Relaxed structures from a DFT study of a C dangling bond (backed by three Si) near the interface of SiO2 on the polar faces of 4H-SiC

They can include metastable forms and reference structures, such as a clean host or a free molecule. Learned potentials proposed many of the starting structures, and made any amorphous part.

A reaction's end (C91H8O63Si120, charge +1, net moment 1 μB), relaxed in r2SCAN:
282
Lattice="11.0972 0 0 -0.4268 11.089 0 -0.8096 0.6209 25.9901" pbc="T T T"
H 1.7 5.78 0.35
C 4.094 4.627 0.514
C 0.727 5.236 0.53
C 4.926 1.631 0.637
C 3.188 7.645 0.639
C 10.842 0.119 0.743
C 7.943 1.029 0.737
C 1.893 2.38 0.734
C 6.145 6.868 0.686
C 8.263 9.028 0.687
C 2.313 10.554 0.738
C 9.985 3.037 0.76
C 7.031 3.869 0.767
C 9.107 6.059 0.785
C 5.302 9.828 0.769
C 0.179 8.294 0.921
Si 3.629 2.882 1.239
Si 5.787 5.126 1.301
Si 3.078 5.935 1.3
Si 7.83 7.334 1.348
Si 4.909 8.116 1.338
Si 1.895 8.83 1.346
Si 7.03 10.324 1.269
Si 1.453 0.654 1.363
Si 6.586 2.162 1.352
Si 0.584 3.532 1.354
Si 8.724 4.303 1.386
Si 10.782 6.59 1.374
Si 9.964 9.517 1.359
Si 4.025 11.044 1.354
Si 9.617 1.358 1.485
C 2.763 5.841 3.128
C 1.468 0.668 3.243
C 6.591 2.15 3.233
C 3.624 2.894 3.156
C 0.621 3.612 3.228
C 5.739 5.112 3.194
C -0.224 6.557 3.243
C 7.873 7.321 3.226
C 4.886 8.077 3.215
C 1.908 8.809 3.232
C 7.032 10.313 3.186
C 4.033 11.034 3.231
C 9.6 1.389 3.318
C 8.734 4.352 3.253
C 9.995 9.525 3.251
Si 5.314 3.383 3.848
Si 2.342 4.106 3.817
Si 1.484 7.082 3.837
Si 6.6 8.578 3.846
Si 6.169 0.428 3.863
Si 3.183 1.172 3.856
Si 0.208 1.893 3.91
Si 8.297 2.629 3.891
Si 10.442 4.836 3.879
Si 7.449 5.595 3.86
Si 4.485 6.352 3.85
Si 9.581 7.805 3.875
Si 3.612 9.312 3.871
Si 0.614 10.031 3.877
Si 8.722 10.755 3.899
C 5.314 3.382 5.741
C 2.344 4.125 5.72
C 7.445 5.596 5.744
C 4.457 6.345 5.732
C 1.492 7.071 5.728
C 6.593 8.567 5.737
C 6.17 0.417 5.751
C 3.185 1.173 5.753
C 0.203 1.9 5.782
C 8.297 2.631 5.766
C 10.445 4.848 5.755
C 9.589 7.805 5.756
C 3.61 9.304 5.758
C 0.622 10.031 5.766
C 8.725 10.756 5.775
Si 1.482 0.67 6.405
Si 9.58 1.397 6.389
Si 6.587 2.137 6.383
Si 3.614 2.892 6.389
Si 0.64 3.628 6.381
Si 8.73 4.36 6.376
Si 5.736 5.108 6.371
Si 2.76 5.844 6.382
Si -0.216 6.576 6.37
Si 7.869 7.328 6.368
Si 4.889 8.072 6.382
Si 1.907 8.799 6.389
Si 10.012 9.532 6.4
Si 7.017 10.28 6.403
Si 4.038 11.028 6.397
C 8.734 4.36 8.247
C 5.729 5.114 8.246
C -0.21 6.583 8.242
C 7.866 7.335 8.238
C 1.48 0.673 8.289
C 9.58 1.394 8.257
C 6.583 2.13 8.261
C 3.614 2.889 8.283
C 0.646 3.631 8.255
C 2.76 5.844 8.275
C 4.889 8.067 8.269
C 1.908 8.798 8.275
C 10.013 9.537 8.28
C 7.016 10.283 8.289
C 4.036 11.024 8.287
Si 6.996 3.86 8.846
Si 9.165 6.116 8.834
Si 7.877 0.921 8.924
Si 4.884 1.655 8.947
Si 1.911 2.404 8.931
Si 10.042 3.109 8.858
Si 4.035 4.611 8.924
Si 1.054 5.349 8.917
Si 6.168 6.835 8.898
Si 3.19 7.569 8.923
Si 0.199 8.303 8.907
Si 8.299 9.049 8.912
Si 5.311 9.788 8.931
Si 2.332 10.525 8.921
Si -0.662 11.268 8.915
C 10.053 3.099 10.716
C 6.987 3.852 10.694
C 9.164 6.123 10.681
C 7.88 0.926 10.831
C 1.909 2.413 10.834
C 4.039 4.613 10.828
C 1.053 5.346 10.824
C 6.168 6.833 10.791
C 3.194 7.571 10.826
C 0.195 8.298 10.795
C 8.297 9.049 10.804
C 5.311 9.787 10.832
C 2.328 10.527 10.807
C -0.666 11.277 10.804
C 4.881 1.654 10.872
Si 8.735 4.358 11.116
Si 1.473 0.678 11.421
Si 5.773 5.096 11.403
Si -0.256 6.564 11.41
Si 7.884 7.303 11.403
Si 1.898 8.802 11.431
Si 10.015 9.546 11.409
Si 9.589 1.429 11.465
Si 6.608 2.167 11.463
Si 3.602 2.904 11.511
Si 0.606 3.625 11.469
Si 2.766 5.847 11.467
Si 4.903 8.063 11.477
Si 7.022 10.283 11.454
Si 4.022 11.001 11.49
C 8.74 4.342 12.839
C 1.478 0.68 13.277
C 5.816 5.083 13.281
C -0.284 6.537 13.311
C 7.902 7.274 13.298
C 1.879 8.799 13.305
C 10.018 9.562 13.278
C 7.022 10.283 13.341
C 9.586 1.456 13.441
C 6.621 2.179 13.394
C 0.567 3.629 13.421
C 2.784 5.862 13.372
C 4.921 8.058 13.418
C 4.02 10.983 13.409
C 3.584 2.923 13.473
Si 7.638 5.441 13.815
Si 8.357 2.882 13.898
Si 10.197 4.796 13.868
Si 4.556 6.301 13.939
Si 1.422 7.076 13.913
Si 9.598 7.819 13.866
Si 0.619 10.048 13.902
Si 8.731 10.782 13.946
Si 6.168 0.431 13.978
Si 3.164 1.149 13.977
Si 0.228 1.877 14.008
Si 5.349 3.415 13.977
Si 6.664 8.53 13.982
Si 3.558 9.219 14.047
Si 2.248 4.198 14.059
C 8.72 4.41 15.165
H 1.261 7.15 15.359
O 9.541 7.954 15.496
O 0.673 10.216 15.548
O 6.044 0.437 15.594
O 2.96 1.03 15.609
O 5.513 3.626 15.609
O 4.793 6.165 15.569
O 6.992 8.571 15.615
O 8.737 10.528 15.578
O 0.432 1.664 15.669
O 1.996 4.482 15.677
O 3.33 8.944 15.664
Si 1.533 0.549 16.239
Si 8.491 9.017 16.15
H 8.7 4.452 16.25
Si 5.189 4.915 16.537
H 10.401 1.753 17.105
Si 2.404 5.134 17.115
O 2.448 6.75 17.109
Si 3.083 8.247 17.126
Si 6.216 0.751 17.155
O 7.441 1.793 17.31
O 3.884 4.567 17.427
O 6.28 5.286 17.665
O 8.764 8.971 17.718
O 4.881 1.454 17.77
O 4.546 8.182 17.801
O 1.221 11.508 17.842
O 6.085 10.41 17.874
O 10.009 1.527 17.961
O 2.092 9.107 18.077
O 1.507 4.588 18.349
Si 8.598 2.155 18.38
O 8.723 3.776 18.521
Si 5.586 9.07 18.645
O 8.96 6.486 18.697
Si 8.4 7.99 18.947
Si 1.482 10.327 18.951
O 6.788 8.07 19.056
Si 4.567 2.221 19.168
O 3.008 2.619 19.32
Si 5.891 5.044 19.262
O 5.509 3.485 19.427
Si 8.707 5.082 19.48
Si 1.887 3.713 19.674
H 4.835 5.933 19.738
O 0.077 10.012 19.679
O 8.143 1.449 19.769
O 4.866 9.558 19.995
O 7.237 5.244 20.143
O 0.536 2.994 20.211
O 2.512 10.674 20.176
O 4.979 1.169 20.319
O 9.062 8.576 20.29
O 9.806 4.871 20.643
Si 4.062 10.766 20.677
Si 10.091 9.694 20.831
O 2.409 4.676 20.91
Si 8.66 1.165 21.264
Si -0.524 3.597 21.288
O 9.244 10.987 21.312
O 9.511 2.474 21.72
O 0.999 6.706 21.813
O -0.252 9.043 22.121
O 7.349 0.929 22.21
Si 1.611 5.253 22.2
O 4.509 10.663 22.239
O 0.378 4.215 22.516
Si 0.112 7.636 22.794
Si 5.615 11.535 23.054
O 9.836 6.814 23.161
O 2.491 5.524 23.547
O 5.222 1.602 23.805
O 8.617 4.434 24.047
O 1.037 7.854 24.139
O 4.07 3.702 24.235
O 6.627 8.279 24.248
O 9.72 2.042 24.303
O 5.087 5.985 24.305
O 3.876 8.13 24.262
O 2.325 10.067 24.31
O 8.694 10.379 24.325
O 6.143 10.687 24.32
O -0.018 11.271 24.314
O 2.634 1.55 24.352
Si 9.369 5.859 24.363
Si 3.679 5.188 24.59
Si 4.073 2.197 24.736
Si 5.297 7.519 24.8
Si 2.386 8.522 24.754
Si 7.294 9.688 24.82
Si 1.481 11.303 24.88
Si 9.612 11.636 24.865
Si 8.726 3.112 25.019
O -0.357 5.479 25.186
O 7.398 2.123 25.331
O 8.419 6.761 25.323
H 1.009 3.003 25.627
H 6.247 4.484 25.663
H 4.462 10.449 25.666

A reaction's end (C91H8O63Si120, charge +1, net moment 1 μB), relaxed in r2SCAN:
282
Lattice="11.0972 0 0 -0.4268 11.089 0 -0.8096 0.6209 25.9901" pbc="T T T"
H 2.549 6.918 0.022
C 4.07 4.623 0.513
C 3.156 7.718 0.515
C 4.938 1.63 0.646
C 7.957 1.04 0.72
C 0.973 5.288 0.743
C 6.165 6.854 0.676
C 8.272 9.027 0.689
C 2.318 10.59 0.731
C 10.85 0.114 0.752
C 1.881 2.387 0.763
C 10.009 3.048 0.78
C 7.035 3.886 0.766
C 9.19 6.061 0.806
C 5.29 9.801 0.769
C 0.179 8.293 0.93
Si 3.628 2.866 1.247
Si 6.6 2.173 1.347
Si 5.755 5.123 1.295
Si 2.744 5.667 1.293
Si 7.865 7.321 1.343
Si 4.911 8.063 1.315
Si 1.873 8.877 1.318
Si 7.03 10.318 1.262
Si 1.449 0.669 1.379
Si 0.589 3.556 1.398
Si 8.737 4.314 1.386
Si -0.232 6.574 1.441
Si 9.965 9.512 1.369
Si 4.035 11.043 1.359
Si 9.626 1.36 1.488
C 6.594 2.147 3.23
C 3.619 2.89 3.166
C 5.731 5.106 3.189
C 2.754 5.834 3.154
C 7.875 7.314 3.223
C 4.867 8.058 3.19
C 1.91 8.805 3.214
C 7.029 10.308 3.18
C 4.034 11.031 3.232
C 1.466 0.664 3.255
C 9.597 1.383 3.322
C 0.615 3.601 3.268
C 8.735 4.352 3.256
C -0.223 6.563 3.295
C 9.994 9.521 3.258
Si 5.313 3.379 3.848
Si 2.333 4.096 3.849
Si 4.465 6.334 3.837
Si 6.592 8.567 3.829
Si 6.17 0.426 3.861
Si 3.182 1.167 3.863
Si 0.203 1.885 3.927
Si 8.297 2.628 3.892
Si 10.439 4.834 3.902
Si 7.442 5.59 3.857
Si 1.485 7.079 3.857
Si 9.578 7.803 3.89
Si 3.61 9.305 3.861
Si 0.614 10.025 3.88
Si 8.718 10.75 3.9
C 6.168 0.413 5.749
C 5.312 3.377 5.742
C 2.341 4.119 5.741
C 7.441 5.592 5.743
C 4.454 6.339 5.727
C 1.493 7.071 5.743
C 6.585 8.56 5.725
C 3.182 1.167 5.758
C 0.198 1.891 5.795
C 8.295 2.628 5.768
C 10.441 4.845 5.773
C 9.582 7.804 5.767
C 3.607 9.298 5.751
C 0.621 10.024 5.769
C 8.72 10.751 5.777
Si 1.479 0.663 6.41
Si 9.575 1.391 6.395
Si 6.585 2.133 6.384
Si 3.614 2.885 6.397
Si 0.634 3.622 6.393
Si 8.725 4.356 6.381
Si 5.731 5.105 6.369
Si 2.761 5.841 6.39
Si -0.22 6.575 6.379
Si 7.862 7.324 6.367
Si 4.884 8.064 6.377
Si 1.907 8.796 6.395
Si 10.008 9.528 6.404
Si 7.012 10.274 6.399
Si 4.036 11.022 6.395
C 5.725 5.11 8.246
C -0.214 6.581 8.249
C 7.859 7.331 8.238
C 1.477 0.668 8.294
C 9.574 1.389 8.261
C 6.579 2.125 8.262
C 3.612 2.883 8.288
C 0.642 3.626 8.264
C 8.728 4.356 8.252
C 2.757 5.84 8.281
C 4.885 8.062 8.266
C 1.906 8.795 8.279
C 10.009 9.534 8.283
C 7.012 10.277 8.286
C 4.033 11.018 8.287
Si 6.99 3.856 8.848
Si 9.16 6.113 8.836
Si 7.872 0.916 8.925
Si 4.881 1.649 8.948
Si 1.908 2.399 8.935
Si 10.036 3.105 8.862
Si 4.032 4.607 8.927
Si 1.05 5.345 8.921
Si 6.162 6.83 8.898
Si 3.187 7.565 8.925
Si 0.196 8.3 8.91
Si 8.294 9.045 8.912
Si 5.307 9.782 8.93
Si 2.33 10.521 8.924
Si -0.667 11.265 8.918
C 10.048 3.095 10.72
C 6.982 3.848 10.696
C 9.159 6.119 10.682
C 7.875 0.922 10.832
C 1.905 2.409 10.836
C 4.035 4.609 10.83
C 1.049 5.343 10.827
C 6.164 6.829 10.792
C 3.19 7.567 10.827
C 0.191 8.295 10.797
C 8.293 9.045 10.803
C 5.307 9.783 10.831
C 2.324 10.523 10.809
C -0.671 11.274 10.806
C 4.878 1.65 10.873
Si 8.729 4.355 11.118
Si 1.469 0.674 11.422
Si 5.768 5.092 11.404
Si -0.261 6.561 11.412
Si 7.879 7.299 11.403
Si 1.893 8.799 11.431
Si 10.011 9.543 11.41
Si 9.584 1.425 11.466
Si 6.603 2.163 11.464
Si 3.598 2.901 11.511
Si 0.601 3.622 11.47
Si 2.761 5.844 11.468
Si 4.899 8.06 11.476
Si 7.018 10.279 11.453
Si 4.019 10.997 11.489
C 8.735 4.34 12.841
C 1.473 0.678 13.277
C 5.812 5.08 13.283
C -0.289 6.535 13.312
C 7.897 7.272 13.299
C 1.874 8.796 13.304
C 10.013 9.559 13.278
C 7.017 10.28 13.339
C 9.581 1.453 13.441
C 6.616 2.176 13.394
C 0.562 3.627 13.421
C 2.779 5.859 13.372
C 4.915 8.055 13.417
C 4.016 10.98 13.408
C 3.58 2.921 13.47
Si 7.632 5.439 13.816
Si 8.352 2.879 13.899
Si 10.192 4.794 13.869
Si 4.55 6.298 13.939
Si 1.417 7.073 13.912
Si 9.592 7.816 13.866
Si 0.615 10.046 13.901
Si 8.726 10.779 13.944
Si 6.165 0.427 13.976
Si 3.161 1.148 13.973
Si 0.222 1.875 14.007
Si 5.344 3.412 13.977
Si 6.658 8.528 13.98
Si 3.552 9.216 14.044
Si 2.243 4.195 14.057
C 8.715 4.407 15.165
H 1.255 7.149 15.359
O 9.534 7.952 15.497
O 0.67 10.216 15.547
O 6.046 0.432 15.591
O 2.959 1.031 15.604
O 5.504 3.622 15.609
O 4.784 6.162 15.569
O 6.984 8.569 15.613
O 8.73 10.526 15.577
O 0.427 1.664 15.668
O 1.989 4.478 15.674
O 3.32 8.941 15.661
Si 8.483 9.016 16.148
Si 1.532 0.551 16.233
H 8.696 4.448 16.251
Si 5.179 4.911 16.536
H 10.398 1.749 17.112
Si 2.393 5.13 17.113
O 2.434 6.746 17.11
Si 3.075 8.242 17.12
Si 6.216 0.747 17.152
O 7.441 1.787 17.313
O 3.873 4.565 17.426
O 6.27 5.279 17.666
O 8.752 8.971 17.716
O 1.657 0.426 17.833
O 4.88 1.451 17.759
O 4.541 8.17 17.784
O 6.079 10.405 17.871
O 10.006 1.526 17.969
O 2.091 9.107 18.075
O 1.493 4.577 18.342
Si 8.595 2.156 18.383
O 8.719 3.778 18.517
Si 5.575 9.061 18.632
O 8.947 6.487 18.699
Si 8.386 7.991 18.943
Si 1.475 10.331 18.939
O 6.774 8.064 19.053
Si 4.553 2.214 19.155
O 2.987 2.591 19.291
Si 5.877 5.04 19.261
O 5.482 3.484 19.429
Si 8.695 5.082 19.479
O 0.05 10.033 19.632
Si 1.876 3.692 19.658
H 4.827 5.935 19.737
O 8.136 1.462 19.777
O 4.839 9.546 19.974
O 7.224 5.233 20.142
O 0.519 2.992 20.209
O 2.493 10.665 20.181
O 4.962 1.161 20.307
O 9.043 8.59 20.283
O 9.795 4.879 20.642
Si 4.051 10.758 20.663
Si 10.08 9.712 20.797
O 2.432 4.636 20.891
Si 8.652 1.177 21.273
Si -0.533 3.608 21.29
O 9.239 10.997 21.309
O 9.503 2.486 21.734
O 1.085 6.712 21.748
O -0.216 9.057 22.052
O 7.34 0.941 22.221
Si 1.64 5.242 22.169
O 4.522 10.645 22.216
O 0.386 4.237 22.499
Si 0.235 7.68 22.724
Si 5.614 11.508 23.058
O 10.037 6.831 23.231
O 2.504 5.483 23.529
O 5.182 1.526 23.844
O 1.248 8.022 23.971
O 8.874 4.481 24.107
O 4.204 3.731 24.25
O 4.029 8.31 24.217
O 2.458 10.291 24.25
O 9.772 2.041 24.316
O 5.039 6.041 24.29
O 6.733 8.232 24.274
O 8.724 10.38 24.325
O 6.163 10.637 24.299
O 0.006 11.258 24.313
O 2.575 1.716 24.386
Si 9.64 5.893 24.473
Si 3.676 5.182 24.596
Si 2.538 8.741 24.604
Si 4.08 2.23 24.75
Si 5.356 7.542 24.795
Si 7.337 9.675 24.822
Si 1.493 11.416 24.879
Si 9.636 11.632 24.875
Si 8.804 3.131 25.036
O 7.444 2.151 25.314
O -0.036 5.686 25.301
O 8.597 6.774 25.357
H 0.988 3.027 25.659
H 6.255 4.492 25.662
H 4.473 10.455 25.667

A reaction's end (C91H8O63Si120, charge +1, net moment 1 μB), relaxed in r2SCAN:
282
Lattice="11.0972 0 0 -0.4268 11.089 0 -0.8096 0.6209 25.9901" pbc="T T T"
H 9.238 8.543 0.134
C 4.058 4.628 0.503
C 4.939 1.623 0.628
C 3.179 7.616 0.624
C 8.317 8.932 0.637
C 7.985 1.033 0.709
C 0.974 5.296 0.716
C 6.156 6.839 0.685
C 10.859 0.115 0.762
C 1.893 2.376 0.751
C 10.023 3.044 0.781
C 7.039 3.873 0.764
C 9.188 6.047 0.812
C 5.343 9.793 0.764
C 2.335 10.55 0.751
C 0.194 8.295 0.971
Si 3.632 2.89 1.23
Si 2.757 5.845 1.174
Si 7.05 10.351 1.25
Si 6.599 2.163 1.336
Si 5.734 5.104 1.289
Si 4.886 8.068 1.33
Si 1.931 8.815 1.347
Si 1.486 0.661 1.381
Si 0.615 3.573 1.382
Si 8.742 4.297 1.387
Si -0.222 6.558 1.44
Si 7.832 7.242 1.375
Si 4.055 11.033 1.352
Si 9.645 1.373 1.5
Si 10.074 9.563 1.475
C 2.756 5.835 3.124
C 6.605 2.139 3.222
C 3.629 2.889 3.156
C 5.736 5.1 3.188
C 7.882 7.306 3.235
C 4.89 8.061 3.209
C 1.92 8.798 3.243
C 7.063 10.293 3.158
C 4.05 11.024 3.229
C 1.481 0.66 3.257
C 9.611 1.383 3.328
C 0.628 3.6 3.258
C 8.743 4.348 3.256
C -0.214 6.56 3.296
C 10.006 9.523 3.306
Si 5.317 3.375 3.842
Si 2.35 4.117 3.825
Si 4.456 6.329 3.826
Si 6.598 8.558 3.838
Si 6.183 0.42 3.851
Si 3.2 1.171 3.858
Si 0.223 1.89 3.926
Si 8.305 2.627 3.893
Si 10.452 4.828 3.899
Si 7.442 5.576 3.863
Si 1.508 7.062 3.861
Si 9.59 7.785 3.903
Si 3.626 9.298 3.871
Si 0.648 10.025 3.905
Si 8.73 10.76 3.919
C 6.183 0.407 5.742
C 5.322 3.372 5.739
C 2.352 4.118 5.733
C 7.449 5.588 5.746
C 4.462 6.336 5.726
C 6.6 8.561 5.731
C 3.195 1.165 5.756
C 0.21 1.89 5.795
C 8.305 2.626 5.768
C 10.45 4.841 5.772
C 1.501 7.066 5.75
C 9.591 7.8 5.774
C 3.618 9.296 5.759
C 0.632 10.024 5.784
C 8.729 10.752 5.786
Si 1.492 0.665 6.415
Si 9.587 1.394 6.398
Si 6.594 2.13 6.382
Si 3.622 2.886 6.392
Si 0.649 3.622 6.39
Si 8.735 4.354 6.382
Si 5.736 5.103 6.368
Si 2.771 5.836 6.39
Si -0.208 6.57 6.383
Si 7.871 7.32 6.373
Si 4.893 8.059 6.378
Si 1.919 8.79 6.402
Si 10.018 9.526 6.411
Si 7.021 10.271 6.406
Si 4.048 11.019 6.395
C 5.733 5.107 8.247
C 7.868 7.329 8.242
C 1.487 0.668 8.297
C 9.584 1.389 8.264
C 6.588 2.122 8.26
C 3.621 2.882 8.287
C 0.651 3.625 8.263
C 8.737 4.354 8.253
C 2.766 5.838 8.283
C -0.206 6.578 8.253
C 4.894 8.06 8.268
C 1.915 8.793 8.285
C 10.017 9.532 8.287
C 7.02 10.276 8.29
C 4.043 11.018 8.287
Si 6.998 3.854 8.848
Si 9.168 6.111 8.839
Si 7.88 0.915 8.927
Si 4.889 1.649 8.948
Si 1.917 2.399 8.936
Si 10.046 3.105 8.863
Si 4.04 4.605 8.928
Si 1.06 5.344 8.923
Si 6.17 6.827 8.9
Si 3.196 7.562 8.928
Si 0.204 8.298 8.914
Si 8.302 9.043 8.916
Si 5.315 9.78 8.932
Si 2.339 10.52 8.925
Si -0.657 11.264 8.92
C 10.055 3.095 10.72
C 6.989 3.847 10.696
C 9.166 6.119 10.685
C 7.882 0.921 10.833
C 1.912 2.409 10.837
C 4.042 4.608 10.832
C 1.056 5.343 10.829
C 6.17 6.828 10.794
C 3.198 7.566 10.83
C 0.198 8.294 10.8
C 8.3 9.044 10.806
C 5.314 9.782 10.833
C 2.332 10.523 10.81
C -0.664 11.273 10.807
C 4.885 1.649 10.874
Si 8.736 4.354 11.119
Si 1.477 0.674 11.422
Si 5.775 5.091 11.405
Si -0.254 6.561 11.414
Si 7.885 7.298 11.406
Si 1.901 8.798 11.432
Si 10.017 9.542 11.412
Si 9.591 1.425 11.466
Si 6.61 2.163 11.465
Si 3.605 2.9 11.513
Si 0.608 3.622 11.47
Si 2.768 5.843 11.469
Si 4.906 8.059 11.479
Si 7.024 10.278 11.455
Si 4.026 10.997 11.491
C 8.741 4.339 12.842
C 1.479 0.678 13.277
C 5.817 5.081 13.285
C -0.284 6.535 13.315
C 7.902 7.272 13.302
C 1.88 8.797 13.305
C 10.018 9.559 13.28
C 7.023 10.28 13.341
C 9.586 1.453 13.44
C 6.622 2.177 13.397
C 0.567 3.627 13.42
C 2.785 5.859 13.373
C 4.921 8.055 13.42
C 4.021 10.98 13.41
C 3.585 2.921 13.473
Si 7.638 5.438 13.818
Si 8.358 2.88 13.9
Si 10.197 4.794 13.87
Si 4.555 6.299 13.94
Si 1.423 7.074 13.913
Si 9.598 7.817 13.87
Si 0.619 10.046 13.9
Si 8.731 10.78 13.945
Si 6.17 0.428 13.978
Si 3.166 1.147 13.975
Si 0.227 1.875 14.003
Si 5.35 3.413 13.979
Si 6.663 8.528 13.983
Si 3.557 9.217 14.046
Si 2.248 4.195 14.058
C 8.722 4.407 15.167
H 1.262 7.15 15.359
O 9.538 7.955 15.501
O 0.67 10.216 15.546
O 6.05 0.433 15.594
O 2.958 1.029 15.607
O 5.51 3.626 15.611
O 4.787 6.164 15.57
O 6.988 8.572 15.616
O 8.736 10.529 15.578
O 0.428 1.666 15.664
O 1.99 4.48 15.674
O 3.322 8.944 15.662
Si 1.529 0.551 16.23
Si 8.486 9.019 16.15
H 8.702 4.45 16.253
Si 5.18 4.914 16.538
H 10.399 1.762 17.097
Si 2.393 5.132 17.113
O 2.436 6.748 17.11
Si 3.067 8.247 17.122
Si 6.208 0.762 17.153
O 7.436 1.798 17.314
O 3.873 4.566 17.427
O 4.872 1.481 17.744
O 6.269 5.287 17.669
O 8.749 8.98 17.72
O 1.637 0.428 17.832
O 4.528 8.187 17.798
O 6.058 10.424 17.887
O 10.007 1.547 17.955
O 2.07 9.108 18.068
O 1.489 4.584 18.34
Si 8.596 2.175 18.374
O 8.715 3.795 18.514
Si 5.564 9.075 18.645
O 8.944 6.502 18.706
Si 8.378 8.004 18.949
Si 1.455 10.33 18.934
Si 4.547 2.233 19.147
O 6.767 8.078 19.054
O 2.984 2.612 19.305
Si 5.875 5.052 19.265
O 5.482 3.496 19.434
Si 8.693 5.095 19.483
O 0.041 10.027 19.648
Si 1.87 3.713 19.666
H 4.824 5.948 19.738
O 8.148 1.48 19.771
O 4.834 9.552 19.996
O 7.222 5.246 20.145
O 0.518 3.005 20.218
O 2.479 10.68 20.163
O 4.965 1.165 20.282
O 9.024 8.604 20.293
O 9.791 4.885 20.646
Si 4.029 10.773 20.65
Si 10.071 9.713 20.816
O 2.413 4.674 20.89
Si 8.656 1.193 21.266
Si -0.531 3.621 21.3
O 9.235 11.009 21.319
O 9.503 2.497 21.746
O 1.03 6.734 21.758
O -0.255 9.061 22.089
O 7.331 0.947 22.199
Si 1.626 5.28 22.175
O 4.464 10.698 22.216
O 0.386 4.25 22.508
Si 0.168 7.668 22.758
Si 5.569 11.58 23.009
O 9.94 6.819 23.201
O 2.503 5.563 23.515
O 5.209 1.638 23.795
O 8.819 4.475 24.112
O 1.102 7.933 24.067
O 4.021 3.704 24.208
O 6.636 8.255 24.231
O 9.792 2.038 24.329
O 5.074 5.964 24.306
O 3.914 8.153 24.265
O 2.4 10.105 24.335
O 8.642 10.409 24.326
O 6.07 10.691 24.271
O -0.017 11.186 24.347
O 2.601 1.563 24.357
Si 9.585 5.894 24.463
Si 3.645 5.187 24.598
Si 4.045 2.211 24.73
Si 7.221 9.704 24.703
Si 5.298 7.488 24.803
Si 2.421 8.547 24.761
Si 1.494 11.295 24.895
Si 9.628 11.624 24.88
Si 8.812 3.129 25.04
O 7.463 2.131 25.314
O -0.105 5.661 25.283
O 8.547 6.795 25.356
H 1.002 3.006 25.646
H 6.258 4.487 25.659
H 4.468 10.427 25.664
